Relaxed structures: amorphous SiO2/HfO2 with an oxide layer of 75% V and 25% Ag

Each slab has the added oxide between SiO2 below and HfO2 above. Learned potentials melted, quenched and relaxed it. DFT then relaxed only its middle, for up to 12 steps.

A slab (Ag2Hf24O112Si24V6), relaxed in r2SCAN:
168
Lattice="10.5 0 0 0 10.5 0 0 0 30" pbc="T T F"
O 3.696 0.195 5.378
O 1.957 2.213 5.416
O 0.95 10.071 5.465
O 6.264 9.827 5.578
Si 2.177 0.62 5.838
O 6.562 4.452 5.846
O 9.173 5.46 5.842
O 7.103 7.134 5.752
O 8.821 9.131 5.761
O 1.336 4.87 5.932
O 0.394 7.495 6.093
Si 5.102 0.3 6.235
O 3.919 3.954 6.191
Si 7.304 8.705 6.206
Si 10.387 9.056 6.249
Si 2.313 3.588 6.282
Si 7.601 5.665 6.289
O 5.554 1.892 6.354
Si 0.138 5.901 6.443
Si 5.445 3.518 6.649
O 2.238 0.575 7.447
O 4.855 10.169 7.719
O 2.057 3.175 7.83
O 6.982 8.707 7.82
O 10.259 9.547 7.792
O 7.612 5.646 7.911
O 0.058 5.784 8.057
O 5.776 3.847 8.239
Si 1.889 1.726 8.514
O 4.657 7.613 8.624
Si 5.565 8.991 8.585
O 0.335 1.472 8.911
Si 6.919 4.729 9.043
O 2.107 7.031 9.126
Si 10.296 10.442 9.12
Si 0.821 6.07 9.429
O 2.904 1.554 9.732
Si 3.624 6.963 9.707
O 7.941 3.708 9.79
O 8.881 0.141 9.915
O 1.349 4.686 10.121
O 5.785 9.579 10.073
O 3.808 5.41 10.212
O 6.403 5.778 10.164
O 0.815 9.751 10.205
O 10.266 6.795 10.418
O 3.757 7.882 11.03
Si 2.627 4.727 11.137
Si 3.167 1.645 11.314
Si 8.336 3.67 11.375
Si 8.686 0.591 11.47
Si 5.699 10.272 11.536
O 4.658 1.037 11.584
O 3.033 3.239 11.69
O 9.584 4.622 11.725
O 8.768 2.182 11.775
Si 6.734 5.865 11.758
Si 9.627 6.252 11.814
Si 0.973 9.977 11.808
O 7.21 0.181 11.949
O 8.082 6.752 11.957
O 2.031 0.728 12.077
O 7.063 4.315 12.193
O 9.979 0.017 12.33
O 2.268 5.788 12.302
O 5.515 6.539 12.549
Si 4.472 7.784 12.481
O 1.412 8.659 12.585
O 5.24 9.197 12.659
O 0.018 6.712 13.04
Si 1.68 7.089 13.184
O 3.339 7.612 13.609
Ag 10.494 1.73 14.229
O 0.703 3.878 14.451
O 1.563 6.594 14.816
O 8.043 9.161 15.097
V 0.892 5.14 15.45
Ag 3.514 8.713 15.533
O 5.879 7.944 16.082
O 10.273 0.83 16.321
O 9.949 5.504 16.306
V 7.19 9.08 16.411
O 6.189 0.117 16.553
O 2.018 4.647 16.761
O 7.099 5.023 16.852
O 3.7 6.739 16.903
O 3.505 10.386 16.868
V 4.787 0.747 17.392
O 4.458 2.431 17.407
Hf 5.854 6.411 17.452
O 7.758 7.468 17.634
V 9.95 0.076 17.722
O 8.37 9.909 17.736
Hf 8.724 5.486 17.836
V 2.971 5.606 17.866
O 0.568 9.278 18.008
O 4.532 4.938 18.336
O 5.479 7.818 19.003
O 10.089 1.263 19.135
O 9.739 4.197 19.124
O 2.153 6.607 19.14
O 4.947 0.663 19.166
O 2.407 4.141 19.311
O 9.655 6.794 19.334
Hf 4.181 2.934 19.412
O 7.026 5.789 19.378
O 2.452 1.671 19.456
Hf 0.791 2.961 19.743
Hf 7.705 7.954 19.705
Hf 0.739 8.219 19.737
O 3.013 9.057 19.688
O 6.12 2.942 20.096
O 9.302 9.15 20.174
V 4.55 8.561 20.317
O 6.544 9.413 20.461
Hf 6.052 0.833 20.941
Hf 2.701 0.341 20.952
Hf 9.71 0.397 21.018
O 4.276 4.533 21.015
Hf 6.373 4.757 21
Hf 2.522 5.524 20.966
Hf 9.576 5.483 21.013
O 0.999 9.741 21.066
O 0.832 4.379 21.245
O 4.179 7.192 21.308
O 7.955 1.329 21.396
O 0.793 1.757 21.429
O 4.233 1.833 21.427
O 0.895 6.963 21.416
O 7.987 6.966 21.45
O 8.155 4.219 21.505
O 4.453 9.862 21.523
O 2.632 0.569 23.088
O 6.137 0.569 23.088
O 9.636 0.568 23.09
O 2.64 5.82 23.088
O 6.142 5.819 23.085
O 9.637 5.818 23.087
O 2.641 3.096 23.288
O 6.143 3.097 23.285
O 9.64 3.097 23.287
O 2.64 8.348 23.283
O 6.138 8.347 23.28
O 9.64 8.346 23.283
Hf 0.889 1.985 23.574
Hf 4.392 1.986 23.573
Hf 7.89 1.984 23.575
Hf 0.89 7.236 23.57
Hf 4.389 7.235 23.568
Hf 7.889 7.235 23.568
Hf 2.641 4.571 24.675
Hf 6.143 4.574 24.673
Hf 9.64 4.571 24.675
Hf 2.638 9.822 24.673
Hf 6.138 9.819 24.672
Hf 9.638 9.821 24.673
O 0.887 0.616 25.047
O 4.386 0.617 25.045
O 7.888 0.617 25.049
O 0.891 5.866 25.043
O 4.392 5.867 25.042
O 7.89 5.87 25.046
O 0.889 3.424 25.102
O 4.393 3.427 25.099
O 7.891 3.428 25.099
O 0.889 8.675 25.095
O 4.389 8.675 25.096
O 7.887 8.676 25.092

A slab (Ag2Hf24O112Si24V6), relaxed in r2SCAN:
168
Lattice="10.5 0 0 0 10.5 0 0 0 30" pbc="T T F"
O 8.274 3.358 5.393
O 6.327 1.685 5.475
O 5.627 4.313 5.709
O 10.084 5.055 5.802
O 4.597 10.316 5.835
O 1.891 0.118 5.934
Si 6.782 3.162 5.965
O 0.167 2.249 6.108
Si 9.652 3.538 6.249
O 9.786 10.264 6.234
O 1.067 7.062 6.255
O 9.02 7.674 6.275
O 7.184 9.766 6.337
Si 5.993 0.391 6.402
O 3.303 5.57 6.55
O 3.271 8.268 6.474
Si 0.534 0.724 6.637
Si 10.114 6.482 6.613
Si 3.222 9.884 6.555
Si 8.67 9.215 6.765
Si 4.653 4.762 6.974
Si 2.508 6.942 6.967
O 6.888 3.154 7.593
O 4.352 3.371 7.811
O 9.363 3.619 7.832
O 5.704 0.952 7.926
O 5.41 5.811 7.94
O 3.261 10.345 8.107
O 9.987 6.098 8.205
O 0.81 0.624 8.267
Si 5.638 2.513 8.399
O 8.748 9.251 8.387
O 2.224 7.022 8.559
Si 9.175 4.836 8.871
O 6.569 7.898 8.885
O 7.698 5.417 9.135
Si 6.348 6.304 9.14
Si 2.168 0.381 9.156
Si 7.681 8.891 9.534
O 2.563 1.778 9.879
O 5.839 2.778 9.961
Si 1.867 6.661 10.07
O 9.723 4.177 10.234
O 7.109 10.259 10.196
O 1.655 5.064 10.276
O 2.268 9.777 10.384
O 5.644 6.136 10.58
O 8.324 8.02 10.74
O 0.59 7.338 10.857
O 3.138 7.102 10.956
Si 0.507 4.338 11.188
O 4.808 10.039 11.309
Si 2.583 2.205 11.465
Si 5.557 2.874 11.559
Si 6.348 10.453 11.625
O 3.951 3.011 11.719
Si 3.239 9.981 11.705
O 1.211 3.009 11.771
O 6.259 1.504 12.14
Si 5.815 5.839 12.159
O 2.666 0.845 12.346
O 6.099 4.238 12.269
Si 8.001 8.002 12.325
O 10.465 5.283 12.392
Si 0.252 6.875 12.401
Si 3.173 7.233 12.559
O 7.17 9.406 12.632
O 7.061 6.733 12.72
O 3.227 8.837 12.868
O 4.469 6.349 12.98
O 9.495 7.742 12.987
O 1.693 6.928 13.235
O 8.329 3.478 14.127
O 3.075 2.611 14.4
Ag 2.134 8.714 15.269
V 8.446 4.14 15.554
O 10.025 5.012 15.61
O 2.52 4.889 15.674
O 7.096 5.36 15.787
O 5.562 0.07 15.939
V 2.949 3.144 15.873
O 0.168 10.306 15.914
O 2.891 0.272 16.027
V 1.029 5.559 16.383
O 1.113 7.251 16.63
O 5.165 7.504 16.611
Ag 7.739 10.285 16.561
O 1.542 2.431 16.664
O 8.278 2.894 16.726
V 6.688 6.803 16.696
O 7.903 7.939 16.676
O 4.384 2.508 16.794
V 4.352 0.558 16.886
V 1.126 0.476 17.017
O 1.06 4.936 17.878
O 1.709 9.742 18.113
O 0.003 1.218 18.219
O 4.178 9.882 18.217
O 6.275 1.403 18.517
O 6.609 6.561 18.461
O 9.774 6.632 18.628
O 2.96 1.54 18.651
O 6.37 3.958 18.677
O 9.8 9.167 18.715
Hf 7.999 2.743 18.782
O 3.106 4.079 18.787
O 2.944 7.197 18.756
Hf 0.975 7.839 18.794
Hf 4.821 7.955 18.81
O 6.592 9.127 18.757
Hf 1.291 2.853 18.937
O 9.834 3.621 18.929
Hf 4.675 2.729 19.063
Hf 8.245 7.936 19.112
O 8.303 1.159 20.025
Hf 2.946 0.053 20.072
Hf 6.423 0.081 20.145
Hf 10.069 0.092 20.148
Hf 6.459 5.271 20.242
Hf 9.912 5.258 20.173
Hf 2.937 5.524 20.193
O 4.805 6.487 20.27
O 1.217 1.295 20.411
O 1.109 6.488 20.356
O 4.671 1.217 20.471
O 8.146 6.457 20.517
O 1.249 9.178 20.547
O 8.076 3.902 20.616
O 1.247 4.026 20.624
O 4.636 9.149 20.559
O 4.751 3.976 20.696
O 8.209 9.225 20.697
O 2.948 5.107 22.291
O 6.439 5.108 22.292
O 9.946 5.103 22.29
O 2.947 10.356 22.287
O 6.438 10.356 22.286
O 9.946 10.352 22.285
O 2.951 2.579 22.486
O 6.449 2.58 22.484
O 9.95 2.577 22.481
O 2.949 7.829 22.487
O 6.448 7.829 22.485
O 9.949 7.826 22.483
Hf 1.2 3.692 22.772
Hf 4.699 3.697 22.775
Hf 8.2 3.692 22.773
Hf 1.201 8.941 22.77
Hf 4.698 8.946 22.772
Hf 8.199 8.941 22.768
Hf 2.95 1.106 23.872
Hf 6.448 1.107 23.871
Hf 9.949 1.105 23.868
Hf 2.95 6.357 23.876
Hf 6.447 6.358 23.876
Hf 9.949 6.356 23.873
O 1.199 5.061 24.246
O 8.198 5.062 24.244
O 1.198 10.311 24.241
O 4.697 10.313 24.248
O 8.197 10.311 24.238
O 1.199 2.252 24.298
O 4.7 2.254 24.299
O 8.201 2.252 24.297
O 4.697 5.064 24.254
O 1.198 7.504 24.3
O 4.7 7.505 24.301
O 8.2 7.504 24.298

A slab (Ag2Hf24O112Si24V6), relaxed in r2SCAN:
168
Lattice="10.5 0 0 0 10.5 0 0 0 30" pbc="T T F"
O 10.432 10.447 5.22
O 2.629 0.649 5.321
O 0.204 5.222 5.318
O 7.85 9.579 5.343
O 2.8 4.302 5.437
O 0.784 2.546 5.498
O 5.471 4.987 5.549
O 8.093 5.905 5.509
O 6.049 7.687 5.702
O 9.876 7.841 5.671
O 5.212 10.276 5.717
Si 1.084 0.961 5.801
Si 1.238 4.073 5.899
Si 9.383 9.387 5.913
O 4.524 2.376 6.033
Si 6.55 6.152 6.016
Si 9.622 6.257 6.018
Si 4.257 4.004 6.133
Si 6.425 9.243 6.101
Si 4.026 0.804 6.189
O 1.032 0.646 7.389
O 1.184 4.244 7.511
O 9.28 9.691 7.518
O 6.723 6.075 7.61
O 9.85 6.064 7.637
O 3.598 0.367 7.722
O 4.113 4.438 7.69
O 6.734 9.429 7.703
Si 2.177 0.593 8.511
Si 0.467 5.274 8.531
Si 8.024 10.09 8.466
O 7.815 1.216 8.557
O 7.86 3.865 8.742
O 5.628 2.714 8.836
Si 7.18 5.335 8.98
Si 4.697 3.99 9.065
O 2.147 2.06 9.209
Si 7.162 2.497 9.325
O 5.683 5.136 9.632
O 1.258 6.297 9.636
O 1.692 10.036 9.645
O 0.216 4.009 9.682
O 8.221 9.441 9.876
O 3.404 4.066 9.957
O 8.007 6.12 10.077
Si 1.115 2.775 10.28
Ag 4.728 6.901 10.679
O 0.297 1.465 10.825
O 7.026 2.472 10.943
Si 1.005 0.012 11.062
Si 1.779 6.597 11.212
O 2.724 7.965 11.261
Si 8.681 9.129 11.367
Si 3.265 4.01 11.561
O 10.205 9.689 11.591
O 1.911 3.142 11.675
O 8.85 7.603 11.67
Si 7.793 6.242 11.765
O 6.815 4.89 11.934
O 2.856 5.545 11.877
O 4.657 3.419 12.071
Si 6.321 3.405 12.14
O 6.467 7.302 12.071
O 2.205 10.316 12.164
O 0.656 6.775 12.331
O 7.468 9.741 12.293
Si 3.132 9 12.522
O 4.772 9.25 12.504
Si 6.295 8.719 12.848
O 8.81 5.669 12.978
O 6.646 2.737 13.55
Si 10.059 6.544 13.51
Ag 9.816 10.436 13.82
O 2.752 8.399 13.956
O 9.442 7.975 14.226
O 4.787 6.645 14.359
O 6.718 8.501 14.414
O 8.744 1.615 14.645
O 0.225 5.868 14.807
V 5.86 2.595 15.154
O 4.576 3.52 15.201
V 3.767 7.519 15.207
O 5.349 0.928 15.381
V 8.149 8.191 15.388
O 0.615 9.729 15.492
O 0.563 1.818 15.929
V 9.375 2.209 16.024
O 4.665 8.646 16.171
O 2.959 6.474 16.328
O 8.274 6.813 16.442
O 8.327 9.457 16.417
O 6.927 3.008 16.461
O 9.291 3.931 16.468
O 2.796 0.104 16.571
V 1.127 0.251 16.631
Hf 10.243 5.768 16.722
Hf 4.748 10.479 16.983
O 8.827 1.45 17.482
O 0.651 7.314 17.623
O 4.262 1.996 17.921
O 6.408 0.673 18.037
O 1.063 4.806 17.956
O 0.248 10.171 18.118
Hf 7.876 3.569 18.165
O 6.49 5.121 18.225
O 1.683 1.829 18.256
Hf 2.551 6.326 18.255
O 6.244 8.405 18.413
O 3.528 4.438 18.463
Hf 8.042 10.106 18.546
O 9.065 5.404 18.605
Hf 7.529 6.866 18.65
V 3.038 2.78 18.763
O 2.69 8.262 18.914
O 8.979 8.258 19.079
O 4.197 10.323 19.152
Hf 0.617 8.445 19.353
O 9.47 3.023 19.461
O 4.298 6.479 19.494
Hf 0.222 1.288 19.727
O 6.576 3.018 19.652
Hf 4.664 8.468 19.723
Hf 5.46 1.294 19.806
Hf 0.131 4.62 19.778
Hf 5.234 4.693 19.809
O 9.001 0.418 19.996
O 1.208 6.459 20.11
O 4.022 2.788 20.293
O 1.459 3.107 20.258
O 6.593 10.143 20.309
O 1.284 10.098 20.382
O 6.921 6.424 20.452
O 5.264 8.373 21.683
O 0.204 1.345 21.931
O 0.173 4.811 21.857
O 5.372 4.918 21.85
O 0.179 8.177 21.927
O 2.694 8.275 21.997
O 2.711 1.157 22.143
O 5.505 1.31 22.055
O 2.771 4.813 22.057
Hf 1.871 3.021 22.284
O 7.966 4.514 22.347
Hf 1.664 6.476 22.303
Hf 6.697 9.97 22.29
Hf 1.582 9.972 22.367
Hf 6.907 6.34 22.474
O 7.942 8.366 22.518
O 8.017 0.882 22.942
Hf 6.818 2.819 23.433
Hf 4.181 8.248 23.412
Hf 9.545 4.7 23.531
Hf 4.3 4.949 23.566
Hf 9.603 8.041 23.568
Hf 4.233 1.062 23.664
Hf 9.778 1.362 23.663
O 3.457 3.026 23.735
O 0.541 3.025 23.81
O 5.529 6.778 23.848
O 0.351 6.452 23.872
O 3.037 6.566 23.901
O 5.476 9.785 23.86
O 8.411 6.392 23.991
O 2.926 9.909 23.973
O 10.449 9.937 24.016
O 8.628 2.972 24.372
O 5.989 4.305 24.352
O 5.758 1.752 24.672

A slab (Ag2Hf24O112Si24V6), relaxed in r2SCAN:
168
Lattice="10.5 0 0 0 10.5 0 0 0 30" pbc="T T F"
O 8.019 7.15 5.408
O 6.321 9.27 5.513
O 5.318 6.712 5.66
O 4.869 4.063 5.801
O 8.17 0.663 5.863
O 5.598 1.404 6.035
Si 6.573 7.713 5.986
O 0.346 6.641 6.055
O 3.066 2.214 6.213
Si 6.651 0.181 6.3
O 2.818 5.676 6.306
Si 4.449 5.534 6.401
Si 9.285 6.987 6.447
O 0.367 1.914 6.451
Si 4.62 2.615 6.533
O 8.524 3.012 6.632
Si 9.27 1.555 6.728
O 1.88 10.378 6.778
Si 1.857 1.486 7.01
Si 1.638 6.504 7.057
O 9.398 8.479 7.099
O 8.886 5.684 7.329
O 2.342 7.92 7.377
O 6.735 7.722 7.606
Si 8.494 4.187 7.745
O 6.513 10.289 7.898
O 4.791 5.529 7.996
Si 1.972 9.331 8.012
O 9.37 0.597 8.052
O 4.869 2.918 8.134
O 7.057 4.287 8.445
Si 9.541 9.507 8.355
O 1.124 5.967 8.524
O 2.27 1.735 8.598
Si 6.81 8.898 8.716
O 9.59 3.572 8.773
Si 5.484 4.293 8.79
O 0.569 9.319 8.848
O 3.149 9.835 9.004
O 8.336 9.045 9.329
Si 1.573 5.027 9.742
Si 2.688 0.71 9.808
O 2.963 4.454 9.911
O 5.903 8.687 10.012
Si 9.588 3.701 10.408
O 5.583 4.352 10.396
O 0.3 4.769 10.687
O 1.356 0.491 10.753
O 3.788 1.253 10.867
O 7.052 6.473 10.935
O 9.908 2.274 11.093
O 8.216 4.179 11.054
Si 6.801 4.91 11.305
Si 6.077 7.712 11.285
O 4.601 7.147 11.597
Si 0.694 1.583 11.755
O 1.854 2.692 12.006
O 10.396 8.792 12.113
Si 3.318 2.002 12.25
O 4.395 3.08 12.64
O 2.234 7.277 12.637
O 6.681 8.444 12.616
O 6.366 4.709 12.848
Si 3.805 7.073 13.004
O 0.362 0.94 13.229
V 0.794 8.098 13.245
O 2.997 0.926 13.461
Si 4.954 4.293 13.543
O 3.959 5.577 13.591
Ag 8.892 9.859 13.681
O 4.471 8.258 13.937
O 10.181 7.109 14.149
Si 1.627 0.461 14.225
Si 6.12 8.291 14.158
O 1.49 9.331 14.258
O 6.335 6.82 14.837
O 5.037 3.662 15.008
O 7.042 9.294 15.038
O 1.256 5.219 15.443
V 10.406 6.097 15.632
O 1.495 0.955 15.732
O 9.048 4.973 15.822
Ag 2.06 3.227 15.902
O 9.503 10.095 16.284
V 6 6.584 16.564
O 7.526 2.485 16.726
O 10.271 2.644 16.714
O 6.323 4.956 16.711
V 8.824 3.521 16.836
V 4.852 3.66 16.799
V 8.029 9.379 16.799
O 0.074 7.136 16.928
O 4.472 7.234 16.904
O 4.125 2.114 17.026
O 7.324 7.6 17.148
O 3.627 4.627 17.22
O 7.139 0.012 17.428
Hf 0.364 0.738 17.496
O 1.023 9.527 18.373
O 8.685 3.839 18.504
O 5.591 3.444 18.631
O 8.851 8.892 18.591
O 1.986 1.321 18.743
O 9.18 1.087 18.768
O 5.709 6.176 18.874
O 2.026 6.603 18.938
Hf 7.32 2.154 19.024
Hf 3.975 7.387 19.008
Hf 0.203 7.625 19.015
O 5.61 8.65 18.982
O 5.53 1.003 19.052
Hf 3.829 2.114 19.103
O 9.062 6.375 19.07
Hf 7.334 7.535 19.344
O 0.428 3.91 20.047
O 3.47 9.02 20.104
O 3.603 3.797 20.192
Hf 5.603 4.791 20.338
Hf 1.817 10.298 20.284
Hf 9.167 4.824 20.355
Hf 1.951 5.081 20.39
Hf 5.492 10.048 20.393
Hf 9.081 10.227 20.367
O 7.327 3.626 20.503
O 0.206 8.904 20.597
O 7.359 8.986 20.727
O 3.7 0.952 20.811
O 7.357 0.984 20.754
O 3.92 6.267 20.767
O 0.24 0.933 20.899
O 7.233 6.16 20.878
O 0.288 6.29 20.867
O 2.027 5.068 22.486
O 5.522 5.069 22.488
O 9.031 5.071 22.488
O 2.022 10.319 22.481
O 5.532 10.32 22.482
O 9.026 10.321 22.481
O 2.031 2.347 22.669
O 5.525 2.348 22.674
O 9.028 2.347 22.674
O 2.028 7.593 22.679
O 5.527 7.595 22.676
O 9.025 7.596 22.677
Hf 0.278 1.228 22.961
Hf 3.777 1.229 22.96
Hf 7.276 1.23 22.962
Hf 0.276 6.477 22.971
Hf 3.777 6.476 22.971
Hf 7.276 6.479 22.968
Hf 2.029 3.812 24.067
Hf 5.526 3.812 24.069
Hf 9.03 3.812 24.067
Hf 2.027 9.063 24.065
Hf 5.528 9.064 24.065
Hf 9.027 9.067 24.066
O 0.281 5.105 24.445
O 3.772 5.103 24.445
O 7.277 5.106 24.439
O 0.276 10.357 24.436
O 3.774 10.353 24.428
O 7.279 10.359 24.437
O 0.28 2.663 24.488
O 3.776 2.659 24.494
O 7.276 2.666 24.49
O 0.275 7.915 24.494
O 3.779 7.913 24.497
O 7.275 7.916 24.494

A slab (Ag2Hf24O112Si24V6), relaxed in r2SCAN:
168
Lattice="10.5 0 0 0 10.5 0 0 0 30" pbc="T T F"
O 5.676 0.878 5.335
O 5.989 3.707 5.468
O 4.788 8.552 5.551
O 7.83 5.786 5.743
O 5.156 6.067 6.098
Si 5.959 2.256 6.218
Si 6.423 5.077 6.244
O -0.001 6.681 6.19
O 2.629 6.923 6.23
Si 5.198 10.013 6.154
Si 4.192 7.309 6.457
O 2.158 2.069 6.612
O 1.403 4.589 6.607
Si 8.938 6.659 6.598
O 8.448 8.192 6.591
O 8.978 0.225 6.826
O 7.445 2.252 6.841
O 3.774 10.405 6.824
Si 1.363 6.176 6.93
O 10.113 2.678 7.133
O 6.44 9.789 7.176
O 4.737 2.256 7.318
Si 1.163 3.161 7.294
Si 3.377 1.341 7.408
Si 8.837 1.728 7.438
Si 8.029 9.513 7.384
O 6.666 4.734 7.838
O 8.926 6.031 8.108
O 4.245 7.67 8.055
O 1.363 6.406 8.558
O 6.693 7.176 8.679
O 1.645 3.34 8.849
Si 7.486 5.762 8.792
O 2.813 1.052 8.905
O 8.643 1.626 9.046
O 8.263 9.516 8.994
Si 5.213 7.354 9.296
Si 8.106 0.35 9.915
Si 1.989 2.072 9.865
Si 1.278 6.476 10.111
O 5.014 6.019 10.2
O 5.026 8.746 10.16
O 6.558 0.425 10.385
O 7.769 5.467 10.39
O 0.69 7.928 10.476
O 0.88 1.153 10.641
O 0.374 5.269 10.728
O 2.664 6.336 10.882
O 2.832 2.821 10.992
O 8.985 0.291 11.247
Si 5.649 9.845 11.19
Si 4.066 5.987 11.534
O 8.983 7.521 11.704
Si 10.47 0.479 11.818
Si 8.221 6.089 11.842
Si 0.021 7.991 11.953
O 4.61 0.252 12.086
O 6.541 8.93 12.192
O 3.985 4.609 12.382
Si 0.337 5.237 12.361
O 0.34 9.503 12.43
Si 2.845 3.451 12.466
O 4.545 7.166 12.501
O 9.226 5.028 12.654
O 6.971 6.39 12.836
O 0.686 6.771 12.847
O 1.409 4.141 12.907
O 10.459 1.47 13.101
Si 5.979 7.67 13.057
O 3.243 2.215 13.438
Si 4.295 0.945 13.533
O 5.584 1.597 14.318
O 5.649 8.338 14.491
O 3.614 10.342 14.517
V 10.13 1.205 14.831
O 9.19 7.429 14.797
O 2.976 7.642 14.769
O 9.213 10.288 15.134
V 4.078 8.724 15.226
Ag 8.622 5.305 15.273
O 9.393 2.507 15.391
O 5.807 6.119 15.575
O 1.194 0.943 15.691
V 9.246 8.611 15.934
V 5.672 1.41 16.119
O 1.824 3.507 16.2
Ag 2.501 6.008 16.349
O 5.806 10.357 16.354
V 2.253 2.009 16.574
O 4.039 1.982 16.804
O 0.174 8.444 16.86
O 7.86 8.429 16.904
O 4.055 8.562 16.913
V 5.853 5.523 17.044
O 6.804 2.142 17.141
O 7.39 4.676 17.072
O 4.295 4.697 17.173
O 1.912 1.911 18.299
O 5.894 6.796 18.387
O 2.242 7.167 18.611
O 9.402 2.022 18.687
Hf 7.758 3.3 18.658
O 9.453 4.528 18.739
Hf 3.951 3.424 18.803
O 2.177 4.418 18.845
O 9.297 7.222 18.795
O 2.278 9.704 18.759
O 9.261 9.743 18.835
Hf 3.925 8.442 18.922
Hf 7.612 8.421 18.944
O 5.771 9.478 18.921
O 5.831 4.068 19.041
Hf 0.502 8.407 18.952
Hf 0.475 3.246 19.19
O 4.121 1.629 19.804
O 7.291 1.693 19.985
Hf 2.263 0.524 20.235
Hf 9.232 0.627 20.213
Hf 5.78 0.417 20.301
Hf 5.844 5.731 20.277
Hf 2.288 5.901 20.263
Hf 9.28 5.881 20.282
O 4.126 6.957 20.344
O 0.618 1.763 20.542
O 0.577 7.01 20.513
O 7.441 6.998 20.46
O 3.971 4.433 20.672
O 7.66 4.451 20.659
O 0.554 9.738 20.674
O 3.949 9.726 20.737
O 7.564 9.747 20.742
O 0.512 4.495 20.784
O 2.287 0.373 22.381
O 5.786 0.377 22.381
O 9.279 0.378 22.382
O 2.288 5.623 22.38
O 5.785 5.626 22.38
O 9.279 5.627 22.38
O 2.291 3.097 22.572
O 5.792 3.1 22.577
O 9.291 3.101 22.578
O 2.292 8.348 22.573
O 5.792 8.35 22.578
O 9.29 8.352 22.578
Hf 0.541 4.214 22.864
Hf 4.041 4.215 22.864
Hf 7.54 4.217 22.867
Hf 0.542 9.464 22.865
Hf 4.042 9.464 22.866
Hf 7.54 9.467 22.869
Hf 2.291 1.628 23.964
Hf 5.791 1.629 23.967
Hf 9.29 1.631 23.967
Hf 2.292 6.877 23.963
Hf 5.791 6.877 23.966
Hf 9.29 6.88 23.965
O 0.538 0.335 24.334
O 4.042 0.334 24.337
O 7.536 0.338 24.341
O 0.538 5.584 24.332
O 4.041 5.583 24.336
O 7.536 5.587 24.339
O 0.544 2.776 24.391
O 4.039 2.776 24.391
O 7.542 2.779 24.393
O 0.543 8.025 24.39
O 4.04 8.025 24.392
O 7.542 8.028 24.393
